Relaxed point defects in Er4Zr3O12 (P-1)

Each is one defect in a periodic cell, named by the atoms that it adds and removes. Nearby atoms may have rearranged, and its site needn't be the most stable one. Unless it was free, the lattice is the bulk crystal's, which may come from another functional.

Nb in place of one Zr atom (Er16NbO48Zr11, charge -2, atomic moments summing to 0.9 μB), loosely relaxed in r2SCAN:
76
Lattice="7.3194 -6.2343 0.0047 7.2576 1.2885 -6.2786 10.5214 4.9459 6.2742" pbc="T T T"
Zr 14.63 -4.808 -6.105
Er 11.676 -3.234 -5.449
O 10.153 -1.57 -5.147
O 7.533 0.242 -4.299
Nb 14.748 -2.127 -4.222
Zr 8.316 -1.656 -4.177
Er 11.537 -0.091 -3.869
O 12.621 -2.042 -3.652
O 11.284 -4.331 -3.571
O 10.456 1.828 -3.542
O 15.746 -0.709 -2.738
O 9.57 -0.631 -2.728
O 13.626 3.219 -2.657
O 8.367 -3.023 -2.625
Er 8.488 1.379 -2.585
Er 14.676 1.268 -2.481
Er 9.438 -4.911 -2.441
O 14.595 -3.081 -2.364
Zr 12.501 -3.385 -2.019
O 5.876 0.9 -1.961
Zr 11.544 2.859 -2.025
O 12.305 0.884 -1.899
O 18.509 0.907 -1.925
O 10.668 -3.406 -1.106
O 15.957 2.828 -1.093
O 9.729 2.861 -1.12
O 6.872 -1.717 -0.864
Er 9.116 -1.645 -0.861
Er 15.375 -1.698 -0.815
Er 14.434 4.542 -0.828
O 19.506 -1.873 -0.681
O 13.085 -1.818 -0.702
O 1.996 0.472 -0.418
O 20.791 0.492 -0.384
O 8.23 0.572 -0.442
O 14.519 0.478 -0.341
Zr 6.265 0.033 0.025
Zr 12.534 -0.008 0.023
Zr 18.818 -0.024 -0.015
O 6.596 -4.13 0.278
O 4.288 -0.526 0.348
O 10.548 -0.482 0.411
O 16.86 -0.516 0.396
O 23.161 -0.444 0.444
O 5.568 1.957 0.637
O 18.224 1.832 0.72
O 11.892 1.886 0.684
Er 9.632 1.694 0.83
Er 10.632 -4.543 0.87
Er 15.958 1.692 0.876
O 9.131 -2.807 1.065
O 15.382 -2.848 1.133
O 14.367 3.388 1.115
O 19.1 -0.934 1.925
O 6.45 -0.631 1.935
O 12.819 -0.935 1.96
Zr 12.533 3.339 2.042
Zr 13.552 -2.92 2.073
Er 10.328 -1.36 2.462
Er 16.67 -1.339 2.478
Er 15.632 4.861 2.476
O 11.467 -3.228 2.723
O 9.301 0.602 2.728
O 15.583 0.584 2.734
O 10.425 3.002 2.668
O 16.708 2.955 2.662
O 13.721 4.308 3.544
O 14.789 -1.904 3.578
O 12.591 1.916 3.577
Er 13.705 0.048 3.831
Zr 10.515 1.638 4.243
O 17.594 -0.402 4.304
Zr 16.794 1.563 4.325
O 14.888 1.543 5.119
Er 13.37 3.242 5.435
O 11.132 3.099 5.582

Nb in place of one Zr atom (Er16NbO48Zr11, atomic moments summing to 0.9 μB), loosely relaxed in r2SCAN:
76
Lattice="7.3194 -6.2343 0.0047 7.2576 1.2885 -6.2786 10.5214 4.9459 6.2742" pbc="T T T"
O 13.957 -3.086 -5.49
Er 11.696 -3.232 -5.426
O 10.124 -1.542 -5.166
O 7.539 0.376 -4.344
Zr 8.293 -1.604 -4.235
Nb 14.572 -1.595 -4.201
Er 11.367 -0.067 -3.832
O 11.341 -4.338 -3.562
O 12.446 -1.941 -3.58
O 10.309 1.893 -3.568
O 8.371 -3.012 -2.694
O 14.663 -3.006 -2.708
O 9.493 -0.611 -2.721
O 15.829 -0.6 -2.699
O 13.614 3.216 -2.688
Er 8.433 1.343 -2.455
Er 14.705 1.32 -2.46
Er 9.468 -4.891 -2.445
Zr 12.543 -3.332 -2.059
Zr 11.514 2.892 -2.074
O 5.997 0.921 -1.952
O 12.281 0.91 -1.961
O 18.555 0.917 -1.947
O 10.717 -3.399 -1.116
O 9.685 2.826 -1.132
O 15.954 2.826 -1.132
Er 15.437 -1.698 -0.861
Er 14.39 4.527 -0.861
O 6.882 -1.846 -0.775
Er 9.139 -1.706 -0.846
O 13.184 -1.88 -0.699
O 19.454 -1.865 -0.719
O 1.977 0.497 -0.385
O 8.241 0.504 -0.383
O 14.516 0.495 -0.393
O 20.794 0.502 -0.377
Zr 7.322 -6.224 0.01
Zr 6.27 0.001 -0.04
Zr 12.549 -0.007 -0.01
Zr 18.827 -0.001 -0.008
O 4.316 -0.51 0.387
O 10.581 -0.507 0.357
O 16.857 -0.503 0.373
O 23.131 -0.495 0.366
O 5.646 1.855 0.695
O 11.927 1.86 0.696
O 18.197 1.869 0.68
Er 9.669 1.701 0.838
Er 15.94 1.698 0.824
Er 10.704 -4.529 0.851
O 9.139 -2.814 1.143
O 15.425 -2.832 1.116
O 14.369 3.407 1.106
O 6.62 -0.968 1.9
O 12.833 -0.917 1.93
O 19.1 -0.919 1.937
Zr 13.596 -2.897 2.047
Zr 12.548 3.339 2.055
Er 10.407 -1.34 2.436
Er 16.672 -1.343 2.438
Er 15.623 4.899 2.423
O 16.716 3.011 2.626
O 11.502 -3.23 2.662
O 9.332 0.612 2.71
O 15.59 0.608 2.698
O 10.451 3.01 2.664
O 14.79 -1.898 3.553
O 12.625 1.94 3.607
O 13.751 4.337 3.552
Er 13.714 0.052 3.833
Zr 10.526 1.603 4.215
Zr 16.788 1.614 4.178
O 17.549 -0.357 4.353
O 14.979 1.539 5.151
Er 13.404 3.247 5.426
O 11.145 3.09 5.57

Nb in place of one Zr atom (Er32NbO96Zr23, charge +1), relaxed in r2SCAN:
152
Lattice="1.966 2.5769 -12.5574 3.0726 -11.1803 -6.2693 -11.5662 1.2884 -6.2788" pbc="T T T"
O -3.469 -6.704 -22.377
O -6.445 -5.371 -21.493
Er -5.348 -7.244 -21.265
Zr -2.266 -5.712 -20.876
O -1.508 -7.693 -20.762
O -4.102 -5.77 -19.944
Er -5.67 -4.069 -19.669
O -9.035 2.098 -19.581
O -7.933 -4.229 -19.549
O -1.648 -4.235 -19.528
O -5.543 -8.101 -19.203
O 0.756 -8.121 -19.194
O -6.59 -1.863 -19.213
O -4.251 -2.87 -18.451
O -1.863 -6.742 -18.128
Er -4.121 -6.905 -17.978
Er 2.154 -6.892 -17.99
Er -5.167 -0.673 -17.986
O -5.691 -5.204 -17.709
O 0.594 -5.218 -17.712
O -6.75 1.034 -17.719
O -9.289 2.996 -16.972
O -8.273 -3.284 -16.902
O -2.001 -3.289 -16.894
Zr -7.517 -5.263 -16.775
Zr -1.242 -5.267 -16.773
Zr -8.56 0.961 -16.761
Er -4.435 -3.717 -16.383
Er 1.842 -3.724 -16.389
Er -5.483 2.527 -16.391
O -3.338 -5.6 -16.157
O 2.957 -5.605 -16.19
O -4.393 0.64 -16.167
O -4.471 -7.997 -16.105
O 1.824 -8.001 -16.136
O -5.509 -1.765 -16.114
O 0.773 -1.763 -16.114
O -6.323 -4.283 -15.267
O -0.04 -4.27 -15.276
O -7.38 1.973 -15.278
O -7.45 -6.691 -15.223
O -1.164 -6.669 -15.221
O -8.48 -0.437 -15.232
O -2.211 -0.433 -15.23
Er -6.328 -8.547 -14.992
Er -0.066 -8.549 -14.999
Er -7.386 -2.324 -14.998
Er -1.121 -2.323 -15.003
Zr -3.258 -7 -14.606
Zr 3.023 -7.003 -14.623
Zr -4.312 -0.768 -14.617
Zr 1.947 -0.781 -14.633
O -2.501 -8.975 -14.487
O 3.786 -8.983 -14.504
O -3.549 -2.744 -14.491
O 2.72 -2.745 -14.5
O -5.095 -7.082 -13.663
O 1.196 -7.063 -13.684
O -6.14 -0.827 -13.673
O 0.139 -0.823 -13.683
Er -6.655 -5.368 -13.391
Er -0.377 -5.358 -13.4
Er -7.699 0.876 -13.395
Er -1.434 0.861 -13.429
O -2.636 -5.525 -13.255
O -9.953 0.708 -13.251
O -3.68 0.709 -13.266
O -8.915 -5.56 -13.224
O -6.6 -9.375 -12.865
O -0.255 -9.389 -12.929
O -7.571 -3.169 -12.931
O -1.296 -3.152 -12.931
Zr -2.224 -9.888 -12.551
Zr -3.264 -3.658 -12.552
Zr 3.01 -3.654 -12.56
Zr -4.304 2.572 -12.554
Zr -9.538 -3.662 -12.545
O -5.232 -4.163 -12.174
O 1.042 -4.146 -12.174
O -6.274 2.073 -12.176
O 0.069 2.064 -12.237
O 3.425 -8.024 -11.853
O 2.387 -1.756 -11.881
O -2.848 -8.025 -11.838
O -3.892 -1.791 -11.85
Er -5.094 -8.175 -11.675
Er 1.17 -8.191 -11.71
Er -6.151 -1.958 -11.705
Er 0.127 -1.947 -11.713
O -6.666 -6.492 -11.421
O -0.389 -6.489 -11.431
O -7.724 -0.253 -11.42
O -1.433 -0.234 -11.442
O -9.248 -4.571 -10.604
O -2.979 -4.572 -10.613
O -10.314 1.668 -10.6
O -4.027 1.66 -10.618
Zr -8.475 -6.535 -10.472
Zr -2.216 -6.548 -10.488
Zr -9.551 -0.313 -10.482
Zr -3.27 -0.315 -10.499
Er -5.407 -4.992 -10.101
Er 0.858 -4.992 -10.107
Er -6.462 1.233 -10.105
Er -0.2 1.231 -10.113
O -4.317 -6.883 -9.874
O 1.952 -6.879 -9.873
O -5.364 -0.647 -9.884
O 0.922 -0.625 -9.881
O 0.852 -9.289 -9.827
O -6.488 -3.046 -9.829
O -0.205 -3.033 -9.837
O -7.301 -5.553 -8.991
O -1.019 -5.55 -8.99
O -8.353 0.685 -8.967
O -2.057 0.681 -9
O -2.135 -7.956 -8.938
O -9.484 -1.711 -8.915
O -3.19 -1.716 -8.947
Er -1.045 -9.842 -8.714
Er -8.371 -3.592 -8.716
Er -2.093 -3.599 -8.721
Zr 2.031 -8.278 -8.344
Zr 0.988 -2.053 -8.329
Zr -5.286 -2.048 -8.332
O -4.528 -4.026 -8.211
O 1.745 -4.032 -8.203
O 2.76 -10.313 -8.133
O 0.221 -8.351 -7.386
O -7.124 -2.098 -7.393
O -0.837 -2.112 -7.395
Er -1.361 -6.643 -7.118
Er -8.681 -0.427 -7.115
Er -2.408 -0.411 -7.127
O -4.666 -0.573 -6.977
O -2.278 -4.446 -6.654
Zr -4.247 -4.947 -6.273
Zr 0.983 1.288 -6.278
O 0.062 -5.453 -5.892
O -7.285 0.805 -5.912
O -0.985 0.785 -5.902
O -4.881 -3.081 -5.576
O 1.405 -3.087 -5.556
O 2.508 -9.413 -5.525
Er -0.858 -3.247 -5.435
O -2.427 -1.546 -5.161
O -5.021 0.377 -4.343
Zr -4.262 -1.604 -4.228
Er -1.18 -0.072 -3.839
O -0.083 -1.946 -3.611
O -3.059 -0.612 -2.728
Nb 0.001 0 0

Nb in place of one Zr atom (Er16NbO48Zr11, charge +1), relaxed in HSE06:
76
Lattice="7.3194 -6.2343 0.0047 7.2576 1.2885 -6.2786 10.5214 4.9459 6.2742" pbc="T T T"
O 14.021 -3.195 -5.517
Er 11.696 -3.237 -5.439
O 10.113 -1.547 -5.166
O 7.572 0.404 -4.433
Zr 8.305 -1.623 -4.204
Zr 14.598 -1.593 -4.198
Er 11.383 -0.051 -3.84
O 11.356 -4.342 -3.579
O 12.493 -1.948 -3.649
O 10.322 1.894 -3.559
O 8.358 -3.035 -2.67
O 14.648 -3.003 -2.659
O 9.472 -0.617 -2.732
O 15.761 -0.61 -2.726
O 13.602 3.231 -2.658
Er 9.49 -4.89 -2.44
Er 14.693 1.343 -2.443
Er 8.436 1.358 -2.445
Zr 12.561 -3.336 -2.077
Zr 11.507 2.896 -2.068
O 5.998 0.92 -1.954
O 12.265 0.924 -1.934
O 18.546 0.923 -1.934
O 10.732 -3.431 -1.128
O 9.685 2.822 -1.126
O 15.959 2.83 -1.12
Er 14.374 4.524 -0.865
Er 9.157 -1.699 -0.835
Er 15.43 -1.697 -0.837
O 6.895 -1.892 -0.685
O 13.163 -1.856 -0.733
O 19.437 -1.849 -0.718
O 8.235 0.492 -0.387
O 14.516 0.501 -0.378
O 20.808 0.488 -0.367
O 1.887 0.513 -0.32
Nb 7.322 -6.233 0.004
Zr 6.274 0.001 -0.003
Zr 12.55 0.001 -0.001
Zr 18.826 0.002 0.002
O 23.211 -0.505 0.323
O 4.291 -0.486 0.363
O 10.584 -0.499 0.377
O 16.865 -0.49 0.385
O 5.663 1.85 0.72
O 11.936 1.859 0.729
O 18.203 1.894 0.685
Er 9.67 1.699 0.837
Er 15.942 1.7 0.836
Er 10.726 -4.52 0.865
O 9.142 -2.828 1.12
O 15.415 -2.82 1.124
O 14.369 3.434 1.128
O 6.553 -0.921 1.933
O 12.834 -0.925 1.933
O 19.102 -0.918 1.953
Zr 13.594 -2.897 2.069
Zr 12.538 3.337 2.074
Er 16.664 -1.356 2.444
Er 10.407 -1.341 2.442
Er 15.61 4.894 2.439
O 11.498 -3.23 2.659
O 9.338 0.611 2.726
O 15.628 0.618 2.731
O 10.452 3.004 2.658
O 16.741 3.037 2.67
O 14.779 -1.892 3.558
O 12.607 1.949 3.646
O 13.743 4.344 3.579
Er 13.715 0.052 3.836
Zr 10.502 1.596 4.197
Zr 16.797 1.625 4.202
O 17.527 -0.404 4.43
O 14.987 1.548 5.165
Er 13.407 3.231 5.437
O 11.081 3.198 5.513

Nb in place of one Zr atom (Er16NbO48Zr11, atomic moments summing to 0.9 μB), relaxed in HSE06:
76
Lattice="7.3194 -6.2343 0.0047 7.2576 1.2885 -6.2786 10.5214 4.9459 6.2742" pbc="T T T"
O 13.935 -3.055 -5.621
Er 11.695 -3.236 -5.44
O 10.123 -1.543 -5.154
O 7.534 0.341 -4.355
Zr 8.299 -1.612 -4.208
Zr 14.567 -1.613 -4.237
Er 11.378 -0.049 -3.841
O 11.356 -4.339 -3.567
O 12.477 -1.938 -3.63
O 10.319 1.899 -3.561
O 14.642 -3.013 -2.69
O 9.496 -0.608 -2.718
O 15.761 -0.611 -2.727
O 13.606 3.229 -2.655
O 8.376 -3.003 -2.648
Er 8.428 1.343 -2.46
Er 9.467 -4.892 -2.441
Er 14.703 1.339 -2.442
Zr 12.548 -3.335 -2.081
Zr 11.509 2.895 -2.063
O 5.988 0.93 -1.934
O 12.266 0.923 -1.934
O 18.543 0.928 -1.928
O 10.733 -3.423 -1.121
O 9.686 2.833 -1.126
O 15.969 2.827 -1.116
Er 9.155 -1.696 -0.842
Er 15.428 -1.7 -0.847
Er 14.395 4.532 -0.848
O 13.165 -1.853 -0.741
O 19.453 -1.861 -0.711
O 6.899 -1.848 -0.702
O 1.917 0.49 -0.368
O 8.236 0.507 -0.385
O 14.517 0.499 -0.374
O 20.803 0.486 -0.378
Zr 6.273 0.01 0.003
Zr 12.55 0 -0.001
Zr 18.827 -0.004 -0.001
O 4.297 -0.485 0.368
O 10.585 -0.497 0.383
O 16.865 -0.507 0.376
O 23.184 -0.485 0.376
O 18.208 1.844 0.738
O 5.652 1.855 0.735
O 11.934 1.861 0.713
Er 9.67 1.702 0.839
Er 10.708 -4.53 0.851
Er 15.95 1.698 0.851
O 9.139 -2.828 1.119
O 15.408 -2.827 1.122
O 14.379 3.421 1.122
O 6.549 -0.921 1.932
O 12.84 -0.927 1.931
O 19.112 -0.922 1.936
Zr 13.595 -2.898 2.075
Zr 12.552 3.342 2.063
Er 10.392 -1.342 2.448
Er 15.639 4.89 2.446
Er 16.675 -1.339 2.452
O 11.496 -3.225 2.674
O 9.329 0.614 2.72
O 15.611 0.607 2.726
O 10.458 3.011 2.657
O 16.726 3.003 2.683
O 14.788 -1.899 3.562
O 12.621 1.937 3.605
O 13.738 4.339 3.563
Er 13.724 0.056 3.835
Zr 10.527 1.62 4.213
Zr 16.804 1.604 4.24
O 17.566 -0.355 4.349
O 14.965 1.547 5.153
Er 13.395 3.237 5.434
O 11.153 3.079 5.567
Nb 17.837 -1.287 6.272

Nb in place of one Zr atom (Er16NbO48Zr11, charge -1), loosely relaxed in HSE06:
76
Lattice="7.3194 -6.2343 0.0047 7.2576 1.2885 -6.2786 10.5214 4.9459 6.2742" pbc="T T T"
O 13.939 -3.07 -5.631
Er 11.73 -3.238 -5.452
O 10.208 -1.548 -5.127
Zr 14.56 -1.651 -4.261
Zr 8.304 -1.563 -4.329
O 7.493 0.363 -4.33
Er 11.384 -0.05 -3.838
O 11.358 -4.321 -3.571
O 12.491 -1.929 -3.608
O 10.305 1.908 -3.575
O 9.491 -0.587 -2.751
O 8.375 -2.96 -2.664
O 14.641 -3.007 -2.676
O 15.769 -0.607 -2.732
O 13.605 3.233 -2.692
Er 9.433 -4.873 -2.477
Er 8.409 1.335 -2.483
Er 14.713 1.34 -2.455
Zr 12.535 -3.335 -2.071
Zr 11.506 2.913 -2.084
O 5.973 0.943 -1.928
O 12.262 0.936 -1.937
O 18.528 0.975 -1.892
O 10.707 -3.431 -1.129
O 9.693 2.836 -1.13
O 15.941 2.822 -1.103
Er 9.127 -1.687 -0.883
Er 14.409 4.55 -0.865
Er 15.423 -1.699 -0.847
O 13.153 -1.866 -0.706
O 19.466 -1.875 -0.72
O 6.867 -1.814 -0.741
O 1.864 0.409 -0.439
O 8.222 0.521 -0.391
O 14.514 0.483 -0.388
O 20.799 0.494 -0.384
O 18.527 4.081 -0.3
Zr 6.267 0.026 0.01
Zr 12.538 0.009 -0.004
Zr 18.811 0.001 -0.024
O 4.283 -0.466 0.375
O 10.565 -0.476 0.365
O 16.855 -0.541 0.389
O 23.156 -0.483 0.387
O 11.957 1.849 0.734
O 5.602 1.868 0.72
Er 10.663 -4.539 0.831
Er 9.676 1.713 0.835
Er 15.948 1.68 0.85
O 18.202 1.716 0.873
O 9.131 -2.818 1.093
O 15.376 -2.835 1.119
O 14.375 3.432 1.107
O 6.554 -0.923 1.913
O 12.791 -0.899 1.937
O 19.142 -0.933 1.931
Zr 13.564 -2.876 2.051
Zr 12.571 3.371 2.053
Er 15.647 4.907 2.447
Er 10.388 -1.293 2.46
Er 16.655 -1.323 2.515
O 10.447 3.029 2.581
O 16.713 3.018 2.62
O 11.467 -3.206 2.664
O 15.547 0.626 2.708
O 9.327 0.655 2.734
O 14.728 -1.864 3.546
O 13.767 4.345 3.561
O 12.564 2.011 3.654
Er 13.663 0.086 3.846
Zr 16.8 1.655 4.184
Zr 10.483 1.804 4.24
O 17.56 -0.258 4.296
O 14.953 1.556 5.134
Er 13.429 3.229 5.452
Nb 10.479 4.804 6.151

Nb in place of one Zr atom (Er16NbO48Zr11, charge -2, atomic moments summing to 0.9 μB), relaxed in HSE06:
76
Lattice="7.3194 -6.2343 0.0047 7.2576 1.2885 -6.2786 10.5214 4.9459 6.2742" pbc="T T T"
Nb 14.63 -4.727 -6.042
Er 11.674 -3.252 -5.453
O 10.15 -1.561 -5.135
O 7.535 0.235 -4.29
Zr 14.673 -1.953 -4.218
Zr 8.308 -1.657 -4.185
Er 11.481 -0.089 -3.852
O 12.582 -2.03 -3.664
O 11.31 -4.328 -3.551
O 10.42 1.855 -3.53
O 15.771 -0.674 -2.723
O 9.566 -0.625 -2.715
O 13.631 3.207 -2.663
O 8.377 -3.008 -2.614
Er 8.461 1.344 -2.563
O 14.641 -3.043 -2.463
Er 14.7 1.278 -2.475
Er 9.434 -4.909 -2.439
Zr 12.513 -3.379 -2.035
Zr 11.544 2.876 -2.035
O 5.917 0.93 -1.933
O 12.316 0.897 -1.916
O 18.526 0.934 -1.905
O 10.706 -3.411 -1.101
O 9.736 2.85 -1.111
O 15.965 2.819 -1.091
O 6.883 -1.703 -0.881
Er 9.135 -1.656 -0.851
Er 15.401 -1.706 -0.814
Er 14.451 4.55 -0.814
O 19.508 -1.868 -0.697
O 13.109 -1.831 -0.719
O 2.002 0.484 -0.422
O 14.528 0.474 -0.354
O 20.79 0.486 -0.381
O 8.232 0.563 -0.41
Zr 6.279 0.01 0.04
Zr 12.55 -0.004 0.012
Zr 18.823 -0.027 -0.01
O 6.578 -4.075 0.263
O 4.302 -0.515 0.382
O 10.573 -0.46 0.391
O 16.87 -0.522 0.402
O 23.162 -0.435 0.455
O 5.597 1.901 0.71
O 11.926 1.874 0.706
Er 9.657 1.701 0.843
O 18.23 1.802 0.757
Er 10.624 -4.557 0.865
Er 15.967 1.69 0.884
O 9.17 -2.772 1.102
O 15.387 -2.839 1.139
O 14.378 3.403 1.126
O 6.538 -0.869 1.906
O 12.823 -0.933 1.946
O 19.116 -0.944 1.924
Zr 13.566 -2.918 2.089
Zr 12.555 3.34 2.062
Er 10.366 -1.336 2.456
Er 16.68 -1.328 2.496
Er 15.659 4.883 2.472
O 11.486 -3.217 2.73
O 9.316 0.609 2.729
O 15.587 0.588 2.742
O 10.442 3.012 2.681
O 16.713 2.956 2.656
O 14.782 -1.902 3.579
O 12.597 1.931 3.596
O 13.731 4.316 3.552
Er 13.705 0.057 3.84
O 17.603 -0.359 4.311
Zr 16.791 1.564 4.323
Zr 10.534 1.668 4.269
O 14.886 1.544 5.123
Er 13.356 3.259 5.452
O 11.147 3.068 5.637

Nb in place of one Zr atom (Er16NbO48Zr11, charge -3), loosely relaxed in HSE06:
76
Lattice="7.3194 -6.2343 0.0047 7.2576 1.2885 -6.2786 10.5214 4.9459 6.2742" pbc="T T T"
Nb 14.605 -4.659 -5.908
Er 11.737 -3.276 -5.428
O 10.163 -1.567 -5.133
O 7.579 0.241 -4.299
Zr 14.663 -2.096 -4.239
Zr 8.332 -1.663 -4.188
Er 11.486 -0.077 -3.868
O 12.57 -1.982 -3.657
O 11.233 -4.332 -3.572
O 10.428 1.857 -3.523
O 15.769 -0.682 -2.716
O 9.575 -0.625 -2.711
O 13.631 3.208 -2.662
O 8.379 -3.006 -2.615
Er 8.457 1.348 -2.561
Er 14.693 1.259 -2.487
Er 9.413 -4.919 -2.414
O 14.654 -3.048 -2.388
Zr 12.523 -3.392 -2.108
Zr 11.544 2.873 -2.038
O 5.903 0.914 -1.934
O 12.316 0.897 -1.909
O 18.53 0.932 -1.897
O 10.706 -3.434 -1.113
O 9.75 2.849 -1.101
O 15.967 2.808 -1.094
O 6.881 -1.676 -0.907
Er 9.131 -1.662 -0.85
Er 15.392 -1.697 -0.809
Er 14.453 4.537 -0.829
O 19.513 -1.873 -0.69
O 13.092 -1.837 -0.717
O 18.421 4.302 -0.627
O 1.957 0.468 -0.388
O 20.802 0.482 -0.375
O 8.226 0.573 -0.408
O 14.524 0.473 -0.346
Zr 6.266 0.022 0.039
Zr 12.546 -0.02 0.009
Zr 18.838 -0.03 -0.002
O 6.616 -4.02 0.179
O 4.288 -0.515 0.364
O 10.564 -0.457 0.388
O 16.878 -0.519 0.407
O 23.18 -0.448 0.382
O 5.585 1.9 0.729
O 11.931 1.871 0.716
Er 9.658 1.698 0.842
O 18.24 1.787 0.777
Er 10.577 -4.546 0.86
Er 15.973 1.697 0.883
O 9.167 -2.76 1.092
O 15.385 -2.843 1.142
O 14.387 3.415 1.122
O 19.114 -0.952 1.93
O 12.822 -0.933 1.949
O 6.507 -0.799 1.907
Zr 13.556 -2.921 2.081
Zr 12.572 3.343 2.064
Er 15.694 4.942 2.45
Er 10.337 -1.349 2.453
Er 16.684 -1.325 2.5
O 16.721 2.978 2.635
O 11.479 -3.209 2.741
O 9.311 0.603 2.723
O 15.584 0.595 2.736
O 10.445 3.013 2.685
O 14.783 -1.9 3.576
O 12.607 1.926 3.591
O 13.736 4.32 3.56
Er 13.713 0.055 3.851
O 17.596 -0.354 4.3
Zr 16.793 1.581 4.311
Zr 10.542 1.665 4.269
O 14.894 1.542 5.126
Er 13.354 3.249 5.455

Te in place of one Zr atom (Er16O48TeZr11, charge +2), loosely relaxed in r2SCAN:
76
Lattice="7.3194 -6.2343 0.0047 7.2576 1.2885 -6.2786 10.5214 4.9459 6.2742" pbc="T T T"
O 14.033 -3.249 -5.551
Er 11.673 -3.22 -5.439
O 10.116 -1.558 -5.17
O 7.565 0.476 -4.502
Zr 8.301 -1.64 -4.22
Zr 14.61 -1.579 -4.199
Er 11.387 -0.048 -3.84
O 12.499 -1.954 -3.671
O 11.346 -4.347 -3.599
O 10.316 1.891 -3.559
O 9.446 -0.619 -2.751
O 8.349 -3.062 -2.691
O 14.656 -2.999 -2.667
O 15.761 -0.609 -2.737
O 13.605 3.235 -2.658
Er 9.507 -4.889 -2.458
Er 14.679 1.342 -2.443
Er 8.441 1.372 -2.436
Zr 12.57 -3.335 -2.075
Zr 11.506 2.889 -2.061
O 6.01 0.912 -1.971
O 12.267 0.913 -1.942
O 18.557 0.91 -1.937
O 10.724 -3.452 -1.135
O 9.674 2.821 -1.125
O 15.951 2.835 -1.114
Er 14.37 4.508 -0.883
Er 9.165 -1.696 -0.839
Er 15.431 -1.696 -0.839
O 6.904 -1.913 -0.652
O 13.164 -1.865 -0.724
O 19.437 -1.859 -0.704
O 8.24 0.489 -0.387
O 14.522 0.503 -0.375
O 20.827 0.471 -0.354
O 1.826 0.502 -0.274
Te 0.002 0.001 -0.002
Zr 6.276 0.01 0.001
Zr 12.55 0.001 -0.001
Zr 18.824 -0.008 -0.002
O 23.275 -0.498 0.273
O 4.274 -0.47 0.352
O 10.579 -0.501 0.374
O 16.86 -0.487 0.387
O 5.663 1.86 0.702
O 11.936 1.868 0.722
O 18.196 1.914 0.652
Er 9.668 1.697 0.838
Er 15.935 1.698 0.839
Er 10.731 -4.506 0.881
O 9.149 -2.833 1.114
O 15.425 -2.819 1.124
O 14.377 3.454 1.134
O 6.543 -0.909 1.937
O 12.833 -0.913 1.941
O 19.09 -0.91 1.97
Zr 13.594 -2.889 2.059
Zr 12.53 3.337 2.074
Er 16.659 -1.37 2.436
Er 10.421 -1.34 2.442
Er 15.594 4.891 2.458
O 11.494 -3.234 2.658
O 9.339 0.611 2.736
O 10.444 3.001 2.665
O 16.751 3.064 2.691
O 15.654 0.62 2.75
O 14.784 -1.889 3.558
O 13.754 4.349 3.598
O 12.601 1.956 3.669
Er 13.712 0.049 3.838
Zr 10.49 1.581 4.198
Zr 16.799 1.641 4.22
O 17.534 -0.474 4.499
O 14.983 1.559 5.169
Er 13.427 3.22 5.438
O 11.068 3.251 5.547

Te in place of one Zr atom (Er16O48TeZr11), loosely relaxed in r2SCAN:
76
Lattice="7.3194 -6.2343 0.0047 7.2576 1.2885 -6.2786 10.5214 4.9459 6.2742" pbc="T T T"
O 14.007 -3.146 -5.471
Er 11.687 -3.247 -5.399
O 10.14 -1.544 -5.169
O 7.571 0.352 -4.36
Te 14.622 -1.692 -4.258
Zr 8.326 -1.612 -4.225
Er 11.446 -0.03 -3.849
O 11.326 -4.365 -3.555
O 10.319 1.881 -3.574
O 12.382 -1.978 -3.547
O 14.733 -2.992 -2.833
O 8.373 -3.015 -2.67
O 9.512 -0.622 -2.713
O 15.815 -0.594 -2.724
O 13.605 3.258 -2.648
Er 8.449 1.307 -2.466
Er 14.709 1.366 -2.465
Er 9.46 -4.905 -2.448
Zr 11.506 2.89 -2.067
Zr 12.512 -3.349 -2.009
O 6.049 0.978 -1.996
O 12.227 0.921 -1.898
O 18.565 0.898 -1.944
O 10.687 -3.398 -1.119
O 9.67 2.836 -1.14
O 15.978 2.848 -1.13
Er 9.139 -1.697 -0.858
Er 14.392 4.536 -0.851
O 13.234 -1.827 -0.79
Er 15.466 -1.675 -0.849
O 19.444 -1.88 -0.688
O 6.889 -1.84 -0.717
O 1.967 0.484 -0.395
O 8.268 0.499 -0.398
O 14.519 0.518 -0.376
O 20.802 0.496 -0.367
Zr 6.283 0.045 0.031
Zr 12.557 -0.006 -0.014
Zr 18.835 -0.008 0.007
O 4.303 -0.494 0.318
O 10.589 -0.568 0.388
O 16.86 -0.501 0.377
O 23.146 -0.502 0.379
O 5.61 1.991 0.542
O 11.916 1.839 0.725
O 18.212 1.855 0.706
Er 10.737 -4.59 0.829
Er 9.666 1.698 0.836
Er 15.947 1.711 0.834
O 15.424 -2.836 1.11
O 14.377 3.401 1.106
O 9.139 -2.974 1.167
O 12.843 -0.945 1.932
O 19.101 -0.92 1.942
O 6.38 -0.437 1.977
Zr 12.555 3.334 2.05
Zr 13.595 -2.911 2.052
Er 16.675 -1.343 2.448
Er 15.638 4.903 2.445
Er 10.441 -1.35 2.459
O 11.503 -3.251 2.65
O 9.356 0.604 2.708
O 15.604 0.617 2.707
O 10.457 3.014 2.671
O 16.731 3.018 2.651
O 13.753 4.323 3.548
O 14.807 -1.896 3.557
O 12.639 1.919 3.594
Er 13.738 0.042 3.834
Zr 10.54 1.588 4.199
Zr 16.8 1.629 4.195
O 17.548 -0.362 4.36
O 14.997 1.519 5.172
Er 13.43 3.224 5.415
O 11.173 3.052 5.565
Zr 10.543 4.883 6.249
